Relaxed structures from a DFT study of interstitial H in amorphous InGaZnO4 (cooled at 3 K/ps)

They can include metastable forms and reference structures, such as a clean host or a free molecule. Learned potentials proposed many of the starting structures, and made any amorphous part.

A periodic cell (Ga24HIn24O96Zn24, charge +1), relaxed in r2SCAN:
169
Lattice="12.899 0 0 0 12.899 0 0 0 12.899" pbc="T T T"
O 11.219 3.388 0.069
O 5.165 3.848 0.242
O 7.816 4.644 0.244
O 5.408 6.626 0.208
O 1.777 2.874 0.32
O 2.256 7.827 0.521
O 8.029 8.051 0.524
O 10.965 8.62 0.513
O 8.572 10.855 0.731
O 0.217 5.266 0.813
O 6.877 1.697 0.939
Ga 9.642 7.351 0.882
Zn 2.088 0.899 1.04
In 8.142 0.007 1.09
Ga 6.223 5.164 1.057
In 4.368 8.372 1.143
O 3.361 10.365 1.105
Ga 5.179 1.112 1.154
Zn 3.52 3.531 1.207
Zn 1.508 9.689 1.182
In 9.736 4.371 1.349
Zn 10.314 10.184 1.433
In 12.882 3.295 1.47
O 5.415 12.18 1.571
Ga 11.587 0.148 1.764
In 1.758 6.228 1.795
Zn 7.525 9.414 1.873
O 3.703 1.75 2.021
O 0.168 1.254 2.092
O 10.133 1.196 2.38
Ga 3.811 11.56 2.41
O 2.893 4.695 2.523
O 9.629 6.389 2.466
O 5.777 9.076 2.591
O 11.226 11.441 2.552
O 2.247 12.508 2.699
O 11.395 3.998 2.811
O 6.091 5.476 2.837
O 3.376 7.387 2.847
H 9.498 0.647 2.91
O 8.623 3.696 2.962
O 9.202 9.41 3.007
O 1.19 9.62 3.055
O 8.202 12.416 3.127
O 0.718 6.794 3.512
Ga 1.122 0.746 3.683
O 5.699 1.482 3.706
Zn 11.986 5.612 3.68
Zn 10.192 2.665 3.839
In 7.956 5.551 3.774
Zn 7.21 2.613 3.9
In 4.157 5.672 3.895
Zn 6.36 12.558 3.913
Zn 10.001 7.987 4.027
Ga 2 8.194 3.97
Ga 3.917 2.003 4.135
O 1.981 2.265 4.095
In 9.668 11.196 4.098
O 4.649 11.335 4.069
Ga 5.085 9.434 4.245
O 12.746 12.63 4.534
In 0.165 10.496 4.609
O 4.125 3.695 4.901
O 3.46 8.934 4.918
O 8.711 1.97 5.037
O 11.277 6.887 5.029
O 11.086 9.867 5.036
O 8.466 7.07 5.062
O 7.26 4.167 5.238
O 11.47 2.149 5.261
O 0.044 4.585 5.333
Zn 1.944 3.807 5.367
O 6.383 9.268 5.504
Zn 3.377 11.943 5.527
O 5.21 6.291 5.605
O 3.634 0.909 5.738
O 2.396 5.816 5.652
O 0.96 8.582 5.687
O 7.141 12.27 5.694
O 10.017 12.461 5.8
Ga 11.654 0.439 5.865
Zn 5.587 4.241 6.032
In 0.37 6.599 5.959
Zn 6.735 7.439 6.028
O 1.593 11.202 6.071
Ga 8.45 0.548 6.152
Ga 11.746 3.619 6.274
Zn 9.834 6.496 6.357
Zn 8.463 3.416 6.536
O 10.142 4.569 6.523
In 2.625 9.364 6.817
Zn 11.059 9.371 6.854
In 6.312 10.819 6.873
O 4.195 10.882 6.961
O 1.88 2.954 7.206
In 3.735 6.005 7.208
Ga 3.07 1.562 7.389
O 12.488 0.491 7.481
O 7.905 1.575 7.612
O 7.417 6.982 7.777
O 10.296 7.852 7.802
O 5.306 4.678 7.869
O 3.547 7.883 7.939
O 0.032 6.225 8.025
O 11.904 10.573 8.021
In 0.813 11.816 8.018
O 11.965 3.397 8.121
O 7.787 10.201 8.203
O 4.581 2.094 8.332
O 8.409 4.128 8.487
Zn 10.396 4.594 8.544
O 2.658 0.14 8.621
Zn 6.182 1.062 8.568
In 0.979 4.363 8.589
O 2.189 10.355 8.734
O 5.784 12.09 8.682
Ga 3.969 11.341 8.809
Zn 11.796 1.564 8.903
O 2.954 4.994 8.935
In 8.523 8.31 8.861
In 6.766 5.517 9.113
Zn 11.74 7.225 9.213
Ga 8.505 2.484 9.331
Ga 4.296 3.675 9.265
O 5.077 9.774 9.387
O 9.954 1.384 9.626
Ga 4.201 8.194 9.62
Ga 6.719 10.611 9.715
Ga 11.307 10.685 9.751
O 10.743 5.615 10.123
O 7.139 1.594 10.241
O 5.313 6.902 10.281
O 11.381 8.889 10.328
O 0.065 11.574 10.258
O 5.732 4.132 10.479
O 9.814 11.374 10.506
Zn 8.494 0.017 10.63
O 3.1 2.769 10.551
O 0.509 4.231 10.639
O 8.008 6.484 10.561
O 7.783 9.162 10.601
O 12.466 1.532 10.71
O 2.723 8.399 10.724
O 3.597 11.527 10.743
In 3.162 0.73 10.817
In 1.839 10.335 10.845
O 8.956 3.464 11.081
O 6.986 11.639 11.244
Ga 9.158 5.285 11.251
O 0.138 7.102 11.466
Ga 0.01 0 11.599
Ga 1.975 3.768 11.6
Zn 4.692 5.402 11.62
In 10.593 1.848 11.69
Ga 1.977 7.088 11.741
In 6.697 7.785 11.794
Zn 8.661 10.441 11.781
In 12.076 5.226 11.864
In 6.956 2.851 12.015
O 2.771 5.436 11.964
Ga 12.146 8.654 11.997
O 1.721 0.044 12.232
O 4.646 0.621 12.303
O 8.895 0.899 12.325
O 0.531 9.91 12.431
In 5.102 11.387 12.366
O 5.448 9.351 12.502
O 10.189 5.916 12.702
O 11.57 0.065 12.848

A periodic cell (Ga24HIn24O96Zn24, charge +1), relaxed in HSE06:
169
Lattice="12.899 0 0 0 12.899 0 0 0 12.899" pbc="T T T"
O 11.207 3.393 0.066
O 5.178 3.859 0.242
O 5.422 6.632 0.216
O 1.767 2.894 0.321
O 7.823 4.639 0.267
O 2.278 7.804 0.531
O 8.036 8.064 0.499
O 10.957 8.623 0.504
O 8.562 10.849 0.718
O 0.228 5.261 0.816
O 6.868 1.668 0.873
Ga 9.638 7.351 0.865
Zn 2.086 0.918 1.033
Ga 5.167 1.095 1.074
Ga 6.23 5.171 1.063
O 3.367 10.339 1.141
In 8.117 12.883 1.071
Zn 3.526 3.523 1.21
In 4.378 8.371 1.157
Zn 1.521 9.679 1.189
In 12.865 3.297 1.449
In 9.735 4.378 1.361
Zn 10.306 10.191 1.43
O 5.404 12.175 1.519
Ga 11.593 0.165 1.765
In 1.765 6.222 1.802
Zn 7.534 9.408 1.869
O 3.725 1.734 1.978
O 0.173 1.272 2.098
O 10.156 1.209 2.398
Ga 3.825 11.572 2.398
O 2.932 4.719 2.51
O 9.604 6.406 2.457
O 11.216 11.461 2.537
O 5.785 9.07 2.596
O 2.259 12.513 2.693
O 11.397 4.009 2.798
O 6.1 5.482 2.841
H 9.495 0.651 2.877
O 3.381 7.39 2.863
O 8.632 3.71 2.976
O 9.207 9.432 3.019
O 1.153 9.605 3.059
O 8.215 12.434 3.107
O 0.739 6.782 3.513
Ga 1.14 0.75 3.671
O 5.701 1.497 3.734
Zn 12.01 5.606 3.689
Zn 10.197 2.661 3.844
In 7.952 5.547 3.779
Zn 7.215 2.628 3.928
In 4.168 5.676 3.894
Zn 6.377 12.581 3.923
Zn 9.981 7.966 4.002
Ga 1.998 8.2 3.969
O 2.013 2.256 4.094
In 9.691 11.218 4.082
O 4.667 11.352 4.053
Ga 3.934 2.006 4.169
Ga 5.086 9.449 4.239
O 12.771 12.64 4.537
In 0.177 10.501 4.616
O 4.129 3.707 4.909
O 3.45 8.978 4.899
O 11.288 6.899 5.019
O 11.107 9.911 5.044
O 8.711 1.985 5.063
O 8.462 7.057 5.062
O 11.466 2.159 5.282
O 7.262 4.182 5.255
O 0.04 4.588 5.344
Zn 1.948 3.8 5.383
O 6.361 9.273 5.513
Zn 3.384 11.936 5.526
O 5.191 6.298 5.607
O 2.387 5.805 5.681
O 0.978 8.567 5.692
O 7.154 12.272 5.699
O 3.627 0.905 5.755
O 10.022 12.479 5.779
Ga 11.665 0.445 5.856
Zn 5.586 4.265 6.041
In 0.379 6.596 5.966
Zn 6.727 7.441 6.029
O 1.592 11.194 6.073
Ga 8.457 0.553 6.162
Ga 11.744 3.629 6.289
Zn 9.854 6.505 6.344
O 10.148 4.581 6.548
Zn 8.466 3.426 6.552
In 2.634 9.36 6.809
Zn 11.053 9.397 6.854
In 6.303 10.833 6.861
O 4.195 10.878 6.963
O 1.87 2.945 7.221
In 3.727 6.006 7.217
Ga 3.067 1.561 7.401
O 12.478 0.469 7.482
O 7.907 1.56 7.63
O 7.388 6.984 7.791
O 10.275 7.874 7.8
O 5.297 4.695 7.88
O 3.542 7.881 7.936
O 0.019 6.216 8.02
O 11.912 10.571 8.036
In 0.81 11.806 8.008
O 11.967 3.394 8.127
O 7.762 10.203 8.188
O 4.577 2.099 8.334
O 8.407 4.118 8.505
O 2.655 0.136 8.627
Zn 6.177 1.058 8.59
In 0.971 4.365 8.596
Zn 10.396 4.577 8.567
O 2.18 10.353 8.718
O 5.768 12.084 8.679
In 8.495 8.325 8.825
Ga 3.959 11.332 8.809
Zn 11.79 1.557 8.902
O 2.942 4.981 8.922
In 6.759 5.516 9.124
Zn 11.722 7.223 9.208
Ga 8.496 2.474 9.345
Ga 4.286 3.676 9.266
O 5.059 9.772 9.392
O 9.951 1.393 9.642
Ga 4.189 8.19 9.619
Ga 6.703 10.602 9.7
Ga 11.321 10.675 9.764
O 10.738 5.612 10.139
O 7.139 1.595 10.261
O 5.305 6.91 10.288
O 11.419 8.886 10.334
O 0.072 11.569 10.268
O 3.09 2.759 10.549
O 5.72 4.135 10.476
O 9.813 11.344 10.492
Zn 8.508 0.008 10.64
O 0.506 4.236 10.643
O 7.981 6.453 10.585
O 7.768 9.14 10.572
O 12.448 1.525 10.71
O 2.702 8.383 10.709
O 3.567 11.508 10.74
In 3.149 0.721 10.798
In 1.828 10.312 10.821
O 8.94 3.459 11.1
O 6.982 11.618 11.226
Ga 9.155 5.277 11.263
O 0.141 7.091 11.499
Ga 0.021 0.006 11.595
Ga 1.974 3.767 11.595
Zn 4.693 5.412 11.63
In 10.594 1.843 11.699
Ga 1.978 7.082 11.752
In 6.689 7.787 11.789
Zn 8.648 10.42 11.763
In 12.079 5.228 11.873
O 2.771 5.431 11.944
In 6.941 2.883 12.005
Ga 12.158 8.647 12.008
O 1.726 0.077 12.222
O 4.651 0.59 12.239
O 8.946 0.841 12.34
In 5.097 11.369 12.33
O 0.556 9.888 12.425
O 5.434 9.344 12.5
O 10.189 5.906 12.71
O 11.604 0.076 12.857

A periodic cell (Ga24HIn24O96Zn24, charge +1), relaxed in r2SCAN:
169
Lattice="12.899 0 0 0 12.899 0 0 0 12.899" pbc="T T T"
O 11.252 3.408 0.016
O 1.816 2.868 0.236
O 5.252 3.763 0.195
O 7.871 4.567 0.246
O 5.459 6.583 0.199
O 2.286 7.751 0.53
O 8.069 8.141 0.515
O 11.012 8.598 0.525
O 0.276 5.244 0.795
O 8.665 10.966 0.767
Ga 9.649 7.363 0.871
Ga 6.264 5.106 1.021
Zn 2.055 0.892 1.067
Zn 3.56 3.498 1.106
O 3.312 10.27 1.147
Ga 5.215 1.06 1.236
In 4.398 8.344 1.166
Zn 1.481 9.585 1.201
In 8.427 0.15 1.339
O 6.925 1.72 1.299
In 12.893 3.28 1.435
In 9.785 4.362 1.354
Zn 10.384 10.186 1.417
O 5.285 12.123 1.56
Ga 11.532 0.215 1.718
In 1.819 6.163 1.828
Zn 7.576 9.521 1.904
O 0.175 1.246 2.049
O 3.676 1.733 1.987
O 10.084 1.242 2.182
O 9.615 6.376 2.444
Ga 3.722 11.499 2.419
O 3.025 4.649 2.484
O 11.255 11.485 2.526
O 5.826 9.052 2.599
O 2.208 12.507 2.74
O 11.397 3.967 2.791
O 6.124 5.369 2.811
O 3.42 7.339 2.875
O 8.594 3.72 2.964
O 9.281 9.401 2.983
O 1.207 9.579 3.084
O 8.015 12.18 3.217
Zn 7.175 2.439 3.409
O 0.751 6.746 3.523
Ga 1.06 0.749 3.691
O 5.593 1.424 3.738
Zn 10.078 2.452 3.742
Zn 11.992 5.573 3.666
In 7.962 5.539 3.758
In 4.242 5.589 3.921
Ga 3.806 1.977 4.05
O 1.891 2.312 4.016
Zn 10.021 7.965 3.986
Ga 2.045 8.156 3.99
Zn 6.253 12.491 3.979
In 9.696 11.242 4.052
O 4.584 11.284 4.069
Ga 5.102 9.407 4.242
In 0.181 10.49 4.617
O 12.719 12.635 4.579
O 4.114 3.609 4.941
O 8.462 2.092 4.954
O 11.295 6.89 4.993
O 8.477 7.042 5.043
O 3.495 8.895 4.954
O 11.097 9.944 5.064
O 11.316 2.126 5.253
O 0.025 4.565 5.337
Zn 1.923 3.791 5.363
O 6.962 4.351 5.45
O 5.329 6.376 5.531
O 6.442 9.361 5.477
Zn 3.357 11.904 5.53
O 2.443 5.778 5.608
O 3.47 0.886 5.668
H 6.404 5.166 5.676
O 0.99 8.558 5.696
O 6.902 12.473 5.835
O 9.903 12.54 5.77
Ga 11.588 0.431 5.886
In 0.395 6.582 5.929
Zn 6.804 7.561 6.035
Ga 8.34 0.648 6.073
O 1.575 11.176 6.11
Ga 11.666 3.614 6.217
Zn 9.87 6.531 6.346
Zn 5.367 3.337 6.365
Zn 8.382 3.498 6.501
O 10.079 4.588 6.462
In 2.634 9.353 6.845
Zn 11.044 9.413 6.865
In 6.304 10.85 6.903
O 4.189 10.887 6.987
In 3.861 6.017 7.096
O 1.817 2.906 7.179
Ga 2.998 1.519 7.353
O 12.459 0.483 7.485
O 7.861 1.696 7.571
O 5.366 4.698 7.785
O 7.42 7.041 7.783
O 10.302 7.873 7.792
O 3.574 7.857 7.929
O 4.672 2.213 7.969
O 0.016 6.225 7.987
In 0.794 11.812 8.044
O 11.918 3.403 8.068
O 11.884 10.593 8.057
O 7.785 10.216 8.215
Zn 6.189 1.055 8.542
O 8.42 4.18 8.484
In 0.969 4.369 8.523
Zn 10.389 4.613 8.518
O 2.72 0.166 8.65
O 5.765 12.115 8.73
O 2.968 4.976 8.795
O 2.202 10.38 8.772
Ga 3.967 11.361 8.837
Zn 11.746 1.583 8.885
In 8.55 8.327 8.892
In 6.778 5.545 9.095
Ga 4.319 3.715 9.182
Zn 11.754 7.23 9.201
Ga 8.486 2.524 9.32
O 5.074 9.787 9.401
O 9.901 1.365 9.619
Ga 4.21 8.191 9.614
Ga 6.725 10.604 9.73
Ga 11.304 10.7 9.795
O 10.767 5.626 10.103
O 7.111 1.621 10.213
O 5.35 6.928 10.278
O 11.381 8.888 10.331
O 0.084 11.58 10.276
O 3.14 2.733 10.422
O 5.72 4.146 10.395
O 0.545 4.237 10.579
O 8.029 6.498 10.565
O 7.811 9.187 10.623
O 9.826 11.409 10.557
Zn 8.474 0.039 10.658
O 12.435 1.56 10.68
O 2.738 8.392 10.729
O 3.63 11.547 10.806
In 3.236 0.738 10.915
In 1.871 10.34 10.889
O 8.991 3.473 11.042
Ga 9.185 5.29 11.235
O 7.007 11.641 11.243
O 0.164 7.082 11.441
Ga 2.02 3.749 11.508
Ga 0.012 0.045 11.573
Zn 4.752 5.39 11.577
In 10.551 1.852 11.685
Ga 2.006 7.057 11.736
In 12.106 5.208 11.841
In 6.724 7.8 11.808
Zn 8.665 10.474 11.838
O 2.828 5.405 11.881
Ga 12.163 8.623 11.989
In 7.065 2.7 12.12
O 1.723 0.063 12.241
O 4.833 0.706 12.301
O 8.726 1.052 12.355
O 0.548 9.872 12.44
In 5.181 11.397 12.391
O 5.454 9.345 12.518
O 10.207 5.923 12.692
O 11.53 0.091 12.784

A periodic cell (Ga24HIn24O96Zn24, charge +1), relaxed in HSE06:
169
Lattice="12.899 0 0 0 12.899 0 0 0 12.899" pbc="T T T"
O 11.248 3.419 0.011
O 1.817 2.885 0.239
O 5.277 3.752 0.187
O 5.481 6.581 0.202
O 7.883 4.544 0.279
O 2.311 7.733 0.534
O 8.082 8.174 0.479
O 11.008 8.601 0.515
O 0.29 5.238 0.796
Ga 9.643 7.369 0.843
O 8.671 10.979 0.758
Ga 6.269 5.097 1.018
Zn 2.062 0.913 1.062
Zn 3.574 3.494 1.103
Ga 5.213 1.045 1.195
In 4.411 8.341 1.183
Zn 1.495 9.575 1.209
O 3.319 10.239 1.197
In 8.441 0.145 1.343
O 6.924 1.687 1.281
In 12.883 3.284 1.414
In 9.788 4.376 1.361
Zn 10.38 10.189 1.419
O 5.273 12.115 1.528
Ga 11.535 0.227 1.715
In 1.828 6.161 1.829
Zn 7.587 9.526 1.903
O 0.173 1.264 2.05
O 3.703 1.732 1.978
O 10.085 1.24 2.184
O 9.578 6.39 2.421
Ga 3.732 11.507 2.418
O 3.057 4.671 2.463
O 11.245 11.504 2.518
O 5.836 9.047 2.607
O 2.219 12.517 2.725
O 11.4 3.981 2.77
O 6.128 5.365 2.806
O 3.424 7.342 2.886
O 8.602 3.723 2.974
O 9.29 9.412 2.993
O 1.169 9.564 3.091
O 8.031 12.179 3.214
Zn 7.182 2.441 3.431
O 0.771 6.735 3.519
Ga 1.069 0.75 3.675
Zn 10.08 2.45 3.746
Zn 12.024 5.564 3.674
O 5.603 1.431 3.761
In 7.948 5.529 3.753
In 4.246 5.59 3.915
Zn 9.995 7.926 3.948
O 1.911 2.3 4.017
Ga 2.042 8.16 3.987
In 9.712 11.253 4.047
Zn 6.272 12.502 3.99
Ga 3.818 1.975 4.056
O 4.597 11.298 4.064
Ga 5.101 9.419 4.239
In 0.188 10.49 4.627
O 12.742 12.64 4.578
O 4.111 3.613 4.935
O 3.484 8.93 4.937
O 8.468 2.095 4.973
O 11.301 6.895 4.979
O 8.469 7.017 5.035
O 11.114 9.99 5.08
O 11.321 2.134 5.26
O 0.021 4.567 5.343
Zn 1.926 3.78 5.374
O 6.96 4.348 5.457
O 5.312 6.368 5.523
O 6.417 9.357 5.493
Zn 3.36 11.903 5.533
O 2.434 5.77 5.626
O 3.469 0.886 5.679
H 6.403 5.153 5.679
O 1.005 8.541 5.701
O 6.931 12.457 5.84
O 9.913 12.557 5.757
Ga 11.601 0.435 5.874
In 0.404 6.577 5.933
Zn 6.791 7.549 6.025
Ga 8.35 0.65 6.088
O 1.572 11.165 6.114
Ga 11.666 3.619 6.226
Zn 9.887 6.535 6.328
Zn 5.347 3.348 6.37
Zn 8.382 3.502 6.518
O 10.085 4.594 6.483
In 2.641 9.351 6.836
Zn 11.024 9.441 6.873
In 6.292 10.857 6.898
O 4.187 10.886 6.991
In 3.852 6.021 7.094
O 1.814 2.902 7.193
Ga 2.996 1.518 7.361
O 12.453 0.463 7.483
O 7.864 1.687 7.587
O 5.35 4.712 7.779
O 7.386 7.038 7.791
O 10.272 7.892 7.79
O 3.575 7.859 7.92
O 4.665 2.22 7.977
O 0 6.216 7.977
In 0.784 11.797 8.036
O 11.922 3.398 8.069
O 11.882 10.594 8.076
O 7.759 10.218 8.206
O 8.417 4.173 8.501
In 0.962 4.372 8.528
Zn 10.392 4.599 8.529
Zn 6.186 1.062 8.568
O 2.72 0.162 8.652
O 5.752 12.117 8.73
O 2.951 4.974 8.78
O 2.191 10.381 8.759
Ga 3.955 11.363 8.836
Zn 11.741 1.574 8.88
In 8.51 8.335 8.861
In 6.763 5.542 9.1
Ga 4.3 3.723 9.178
Zn 11.735 7.235 9.189
Ga 8.478 2.522 9.337
O 5.055 9.794 9.406
O 9.896 1.373 9.634
Ga 4.201 8.194 9.607
Ga 6.708 10.604 9.721
Ga 11.313 10.694 9.813
O 10.771 5.627 10.108
O 7.111 1.634 10.243
O 5.345 6.948 10.282
O 11.416 8.888 10.338
O 0.087 11.576 10.288
O 3.128 2.724 10.42
O 5.692 4.167 10.371
O 0.543 4.242 10.582
O 8.007 6.476 10.577
O 7.792 9.174 10.597
O 9.827 11.39 10.563
Zn 8.488 0.034 10.678
O 12.423 1.554 10.676
O 2.719 8.381 10.71
O 3.603 11.537 10.807
In 3.223 0.732 10.904
In 1.862 10.321 10.866
O 8.994 3.479 11.054
Ga 9.195 5.294 11.223
O 7.001 11.63 11.233
Ga 2.02 3.749 11.504
O 0.172 7.074 11.473
Ga 0.016 0.051 11.571
Zn 4.758 5.398 11.578
In 10.562 1.859 11.685
Ga 2.013 7.054 11.742
In 12.114 5.213 11.847
In 6.713 7.807 11.8
Zn 8.649 10.454 11.83
O 2.831 5.402 11.864
Ga 12.178 8.618 11.997
O 1.72 0.097 12.234
In 7.118 2.694 12.154
O 4.808 0.674 12.28
O 8.752 1.056 12.367
O 0.573 9.854 12.435
In 5.173 11.388 12.37
O 5.442 9.343 12.523
O 10.205 5.921 12.688
O 11.545 0.11 12.787

A periodic cell (Ga24HIn24O96Zn24, charge +1), relaxed in r2SCAN:
169
Lattice="12.899 0 0 0 12.899 0 0 0 12.899" pbc="T T T"
O 11.231 3.42 0.036
O 5.451 6.594 0.213
O 1.775 2.891 0.309
O 5.201 3.769 0.254
O 7.837 4.591 0.263
O 2.265 7.801 0.512
O 8.07 8.191 0.507
O 11.004 8.589 0.513
O 0.216 5.285 0.803
O 8.666 11.005 0.797
Ga 9.629 7.371 0.877
Zn 2.053 0.925 1.046
O 3.321 10.33 1.05
Ga 5.156 1.121 1.118
O 6.886 1.65 1.129
Ga 6.232 5.106 1.058
In 4.39 8.359 1.141
Zn 3.525 3.523 1.194
Zn 1.477 9.619 1.172
In 8.414 0.181 1.365
In 9.753 4.365 1.363
Zn 10.387 10.186 1.381
In 12.87 3.311 1.453
O 5.254 12.188 1.624
Ga 11.573 0.179 1.727
In 1.766 6.219 1.793
Zn 7.582 9.539 1.936
O 3.69 1.742 2.022
O 0.16 1.28 2.072
O 10.092 1.094 2.295
O 9.593 6.373 2.441
Ga 3.639 11.502 2.398
O 2.918 4.698 2.509
O 11.349 11.417 2.503
O 5.799 9.114 2.582
O 2.149 12.513 2.685
O 11.386 3.973 2.805
O 6.1 5.45 2.833
O 3.404 7.388 2.841
O 8.617 3.649 2.959
O 9.303 9.403 2.968
O 1.283 9.631 3.066
O 7.964 12.07 3.291
O 0.728 6.794 3.507
Zn 6.077 12.513 3.525
Ga 1.069 0.777 3.682
Zn 10.129 2.445 3.739
Zn 11.993 5.576 3.676
O 5.657 1.462 3.815
In 7.968 5.513 3.771
Zn 7.183 2.586 3.9
In 4.178 5.664 3.885
Zn 10.007 7.963 3.996
Ga 2.025 8.167 3.989
In 9.806 11.237 4.009
O 1.954 2.281 4.09
O 4.523 11.287 4.052
Ga 3.878 2.006 4.155
Ga 5.069 9.41 4.235
In 0.198 10.498 4.59
O 12.736 12.631 4.551
O 4.098 3.701 4.911
H 7.5 11.895 4.939
O 11.276 6.878 5
O 8.463 7.058 5.042
O 3.484 8.865 4.964
O 11.129 9.901 5.041
O 8.67 1.956 5.066
O 11.424 2.13 5.235
O 7.235 4.151 5.228
O 0.034 4.58 5.325
Zn 1.937 3.816 5.379
O 6.394 9.28 5.483
Zn 3.34 11.949 5.547
O 5.213 6.294 5.597
O 2.383 5.826 5.652
O 0.962 8.579 5.683
O 3.575 0.91 5.751
O 7.153 12.244 5.797
O 10.012 12.452 5.803
Ga 11.656 0.44 5.881
In 0.356 6.601 5.949
Zn 5.57 4.231 6.035
Zn 6.746 7.428 6.014
O 1.575 11.191 6.096
Ga 8.508 0.578 6.226
Ga 11.705 3.614 6.228
Zn 9.838 6.521 6.347
Zn 8.454 3.442 6.524
O 10.126 4.59 6.505
In 2.606 9.355 6.836
Zn 11.035 9.42 6.859
In 6.253 10.708 6.956
O 4.168 10.886 6.971
O 1.866 2.955 7.211
In 3.73 6.017 7.201
Ga 3.055 1.567 7.41
O 12.495 0.504 7.489
O 7.891 1.547 7.658
O 7.408 7.001 7.783
O 10.29 7.875 7.785
O 5.298 4.692 7.858
O 0.028 6.24 8.012
O 3.558 7.889 7.95
O 11.856 10.614 8.05
In 0.792 11.811 8.043
O 11.949 3.406 8.082
O 7.802 10.196 8.224
O 4.579 2.102 8.331
O 8.403 4.119 8.468
Zn 10.391 4.6 8.526
O 2.661 0.138 8.642
Zn 6.164 1.065 8.627
In 0.965 4.372 8.573
O 5.786 12.089 8.681
O 2.183 10.358 8.752
Ga 3.958 11.355 8.824
Zn 11.798 1.591 8.901
O 2.944 4.998 8.922
In 8.534 8.296 8.896
In 6.76 5.519 9.114
Zn 11.74 7.242 9.193
Ga 8.509 2.487 9.346
Ga 4.297 3.691 9.265
O 5.103 9.778 9.351
O 9.963 1.387 9.637
Ga 4.219 8.203 9.629
Ga 6.741 10.613 9.746
Ga 11.275 10.71 9.788
O 10.75 5.635 10.096
O 7.15 1.596 10.274
O 5.336 6.923 10.296
O 11.357 8.897 10.32
O 0.065 11.574 10.266
O 3.098 2.768 10.543
O 5.728 4.148 10.459
O 0.512 4.25 10.626
O 8.022 6.505 10.55
O 7.805 9.184 10.63
O 9.802 11.402 10.581
Zn 8.479 0.032 10.734
O 12.489 1.557 10.696
O 2.741 8.405 10.732
In 3.179 0.737 10.826
O 3.609 11.524 10.757
In 1.848 10.336 10.866
O 8.986 3.489 11.051
Ga 9.179 5.302 11.225
O 6.976 11.637 11.272
O 0.153 7.102 11.426
Ga 0.026 0.022 11.58
Ga 1.976 3.774 11.584
Zn 4.724 5.384 11.617
In 10.605 1.856 11.688
Ga 1.992 7.075 11.725
In 6.719 7.792 11.812
In 12.074 5.24 11.853
Zn 8.633 10.463 11.872
O 2.797 5.429 11.953
Ga 12.146 8.637 11.973
In 7.103 2.739 12.126
O 1.734 0.055 12.233
O 4.711 0.621 12.272
O 8.823 1.055 12.385
O 0.523 9.894 12.425
In 5.107 11.381 12.39
O 5.436 9.343 12.49
O 10.175 5.934 12.691
O 11.561 0.076 12.8
